Relaxed structures: P63/mmc V2AlC(0001) on Fm-3m ZrO2(110)

10 cells of V2AlC(0001) on 4 of ZrO2(110), with [1-100] along [001]; the film is strained by +1.9% and −0.2% in the plane and −0.5% along its normal. The learned potential PET-MAD placed the film on the substrate, for up to three pairs of terminations. DFT then relaxed up to 6 Å on each side of the interface, with the rest of the substrate held and the rest of the film rigid, and the same atoms of each slab alone.

The interface (20 Al, 20 C, 88 O, 40 V and 44 Zr atoms), relaxed in r2SCAN+rVV10:
212
Lattice="0 5.0807 0 -14.3704 0 0 0 0 44.8" pbc="T T F"
O -12.574 1.227 6.81
O -8.981 1.227 6.81
O -5.389 1.227 6.81
O -1.796 1.227 6.81
O -12.575 3.863 6.809
O -8.982 3.863 6.809
O -5.389 3.863 6.809
O -1.797 3.863 6.809
Zr -10.777 5.079 7.073
Zr -7.184 5.079 7.073
Zr -3.592 5.079 7.073
Zr 0.001 5.079 7.073
Zr -12.572 2.539 8.463
Zr -8.98 2.539 8.463
Zr -5.387 2.539 8.463
Zr -1.795 2.539 8.463
O -10.777 1.272 8.646
O -7.184 1.272 8.646
O -3.592 1.272 8.646
O 0.001 1.272 8.646
O -14.369 3.796 8.645
O -10.776 3.796 8.645
O -7.184 3.796 8.645
O -3.591 3.796 8.645
O -12.573 1.271 10.44
O -8.981 1.271 10.44
O -5.388 1.271 10.44
O -1.795 1.271 10.44
O -12.574 3.819 10.44
O -8.981 3.819 10.44
O -5.389 3.819 10.44
O -1.796 3.819 10.44
Zr -10.778 0 10.513
Zr -7.186 0 10.513
Zr -3.593 0 10.513
Zr 0 0 10.513
O -10.778 1.27 12.228
O -7.185 1.27 12.228
O -3.593 1.27 12.228
O 0 1.27 12.228
Zr -12.574 2.54 12.228
Zr -8.982 2.54 12.228
Zr -5.389 2.54 12.228
Zr -1.796 2.54 12.228
O -10.778 3.811 12.228
O -7.185 3.811 12.228
O -3.593 3.811 12.228
O 0 3.811 12.228
Zr -10.778 0 14.025
Zr -7.185 0 14.025
Zr -3.593 0 14.025
Zr 0 0 14.025
O -12.574 1.27 14.025
O -8.982 1.27 14.025
O -5.389 1.27 14.025
O -1.796 1.27 14.025
O -12.574 3.811 14.025
O -8.982 3.811 14.025
O -5.389 3.811 14.025
O -1.796 3.811 14.025
O -10.778 1.27 15.821
O -7.185 1.27 15.821
O -3.593 1.27 15.821
O 0 1.27 15.821
Zr -12.574 2.54 15.821
Zr -8.982 2.54 15.821
Zr -5.389 2.54 15.821
Zr -1.796 2.54 15.821
O -10.778 3.811 15.821
O -7.185 3.811 15.821
O -3.593 3.811 15.821
O 0 3.811 15.821
Zr -10.778 0 17.617
Zr -7.185 0 17.617
Zr -3.593 0 17.617
Zr 0 0 17.617
O -12.574 1.27 17.617
O -8.982 1.27 17.617
O -5.389 1.27 17.617
O -1.796 1.27 17.617
O -12.574 3.811 17.617
O -8.982 3.811 17.617
O -5.389 3.811 17.617
O -1.796 3.811 17.617
O -10.778 1.27 19.414
O -7.185 1.27 19.414
O -3.593 1.27 19.414
O 0 1.27 19.414
Zr -12.574 2.54 19.414
Zr -8.982 2.54 19.414
Zr -5.389 2.54 19.414
Zr -1.796 2.54 19.414
O -10.778 3.811 19.414
O -7.185 3.811 19.414
O -3.593 3.811 19.414
O 0 3.811 19.414
O -12.574 1.362 21.14
Zr -10.712 0.022 21.152
Zr -0.066 0.022 21.151
O -5.389 1.299 21.163
O -9.075 3.886 21.187
O -5.389 3.857 21.207
O -1.703 3.886 21.187
Zr -7.231 5.08 21.217
Zr -3.547 5.08 21.217
O -8.901 1.343 21.28
O -1.877 1.343 21.28
O -12.575 3.898 21.335
O -14.335 1.109 22.915
O -10.813 1.109 22.915
Zr -12.574 2.402 22.914
Zr -5.389 2.59 22.881
O -7.27 3.704 22.859
O -3.509 3.703 22.859
O -7.006 1.186 23.165
O -3.772 1.186 23.165
Zr -8.94 2.386 23.318
Zr -1.838 2.386 23.318
O -14.351 3.543 23.38
O -10.798 3.545 23.379
Zr -14.22 0.028 24.759
Zr -10.928 0.028 24.759
O -9.083 0.894 24.824
O -1.695 0.893 24.824
O -12.574 1.337 24.824
O -5.389 3.539 24.774
Zr -7.108 4.86 24.757
Zr -3.67 4.86 24.756
O -8.41 3.322 25.092
O -2.369 3.321 25.092
O -5.388 0.875 25.654
O -12.574 4.072 25.776
V -12.575 0.856 27.049
V -9.617 0.85 27.081
V -1.162 0.85 27.08
V -8.279 3.423 27.078
V -5.39 3.392 27.107
V -2.499 3.423 27.078
V -6.729 0.845 27.234
V -4.049 0.845 27.233
V -13.948 3.416 27.189
V -11.201 3.416 27.189
C -14.033 0.017 28.205
C -11.116 0.017 28.205
C -9.7 2.545 28.16
C -1.079 2.544 28.16
C -6.837 2.573 28.194
C -3.942 2.573 28.194
C -8.239 5.069 28.223
C -2.539 5.069 28.223
C -12.575 2.547 28.271
C -5.389 5.011 28.303
V -14.023 1.685 29.3
V -11.126 1.685 29.3
V -8.274 1.696 29.315
V -2.504 1.696 29.315
V -9.687 4.228 29.324
V -1.092 4.228 29.324
V -5.389 1.709 29.356
V -6.843 4.205 29.356
V -3.937 4.205 29.355
V -12.575 4.264 29.367
Al -12.575 0.83 31.482
Al -9.7 0.83 31.482
Al -6.826 0.83 31.482
Al -3.952 0.83 31.482
Al -1.078 0.83 31.482
Al -14.012 3.37 31.482
Al -11.138 3.37 31.482
Al -8.264 3.37 31.482
Al -5.389 3.37 31.482
Al -2.515 3.37 31.482
V -14.012 1.688 33.623
V -11.137 1.688 33.623
V -8.263 1.688 33.623
V -5.389 1.688 33.623
V -2.515 1.688 33.623
V -12.575 4.228 33.623
V -9.7 4.228 33.623
V -6.826 4.228 33.623
V -3.952 4.228 33.623
V -1.078 4.228 33.623
C -12.575 2.538 34.744
C -9.701 2.538 34.744
C -6.827 2.538 34.744
C -3.953 2.538 34.744
C -1.079 2.538 34.744
C -14.012 5.078 34.744
C -11.138 5.078 34.744
C -8.264 5.078 34.744
C -5.39 5.078 34.744
C -2.516 5.078 34.744
V -12.574 0.844 35.859
V -9.7 0.844 35.859
V -6.826 0.844 35.859
V -3.952 0.844 35.859
V -1.078 0.844 35.859
V -14.011 3.385 35.859
V -11.137 3.385 35.859
V -8.263 3.385 35.859
V -5.389 3.385 35.859
V -2.515 3.385 35.859
Al -14.01 1.7 38.056
Al -11.136 1.7 38.056
Al -8.262 1.7 38.056
Al -5.388 1.7 38.056
Al -2.514 1.7 38.056
Al -12.573 4.24 38.056
Al -9.699 4.24 38.056
Al -6.825 4.24 38.056
Al -3.951 4.24 38.056
Al -1.077 4.24 38.056

The strained slab of P63/mmc V2AlC(0001) alone (20 Al, 20 C and 40 V atoms), relaxed in r2SCAN+rVV10:
80
Lattice="0 5.0807 0 -14.3704 0 0 0 0 24" pbc="T T F"
V -12.574 0.818 6.544
V -9.7 0.818 6.544
V -6.825 0.818 6.544
V -3.951 0.818 6.544
V -1.077 0.818 6.544
V -14.011 3.358 6.544
V -11.136 3.358 6.544
V -8.262 3.358 6.544
V -5.388 3.358 6.544
V -2.514 3.358 6.544
C -12.574 2.503 7.574
C -9.7 2.503 7.574
C -6.825 2.503 7.574
C -3.951 2.503 7.574
C -1.077 2.503 7.574
C -14.011 5.044 7.574
C -11.136 5.044 7.574
C -8.262 5.044 7.574
C -5.388 5.044 7.574
C -2.514 5.044 7.574
V -14.01 1.653 8.714
V -11.136 1.653 8.714
V -8.262 1.653 8.714
V -5.388 1.653 8.714
V -2.514 1.653 8.714
V -12.573 4.193 8.714
V -9.699 4.193 8.714
V -6.825 4.193 8.714
V -3.951 4.193 8.714
V -1.077 4.193 8.714
Al -12.573 0.792 10.873
Al -9.699 0.792 10.873
Al -6.825 0.792 10.873
Al -3.951 0.792 10.873
Al -1.077 0.792 10.873
Al -14.01 3.333 10.873
Al -11.136 3.333 10.873
Al -8.262 3.333 10.873
Al -5.388 3.333 10.873
Al -2.514 3.333 10.873
V -14.01 1.65 13.014
V -11.136 1.65 13.014
V -8.262 1.65 13.014
V -5.388 1.65 13.014
V -2.514 1.65 13.014
V -12.573 4.191 13.014
V -9.699 4.191 13.014
V -6.825 4.191 13.014
V -3.951 4.191 13.014
V -1.077 4.191 13.014
C -12.574 2.5 14.135
C -9.7 2.5 14.135
C -6.825 2.5 14.135
C -3.951 2.5 14.135
C -1.077 2.5 14.135
C -14.011 5.041 14.135
C -11.137 5.041 14.135
C -8.262 5.041 14.135
C -5.388 5.041 14.135
C -2.514 5.041 14.135
V -12.573 0.807 15.25
V -9.699 0.807 15.25
V -6.825 0.807 15.25
V -3.951 0.807 15.25
V -1.077 0.807 15.25
V -14.01 3.347 15.25
V -11.136 3.347 15.25
V -8.262 3.347 15.25
V -5.388 3.347 15.25
V -2.514 3.347 15.25
Al -14.009 1.662 17.447
Al -11.135 1.662 17.447
Al -8.261 1.662 17.447
Al -5.387 1.662 17.447
Al -2.513 1.662 17.447
Al -12.572 4.203 17.447
Al -9.698 4.203 17.447
Al -6.824 4.203 17.447
Al -3.95 4.203 17.447
Al -1.076 4.203 17.447
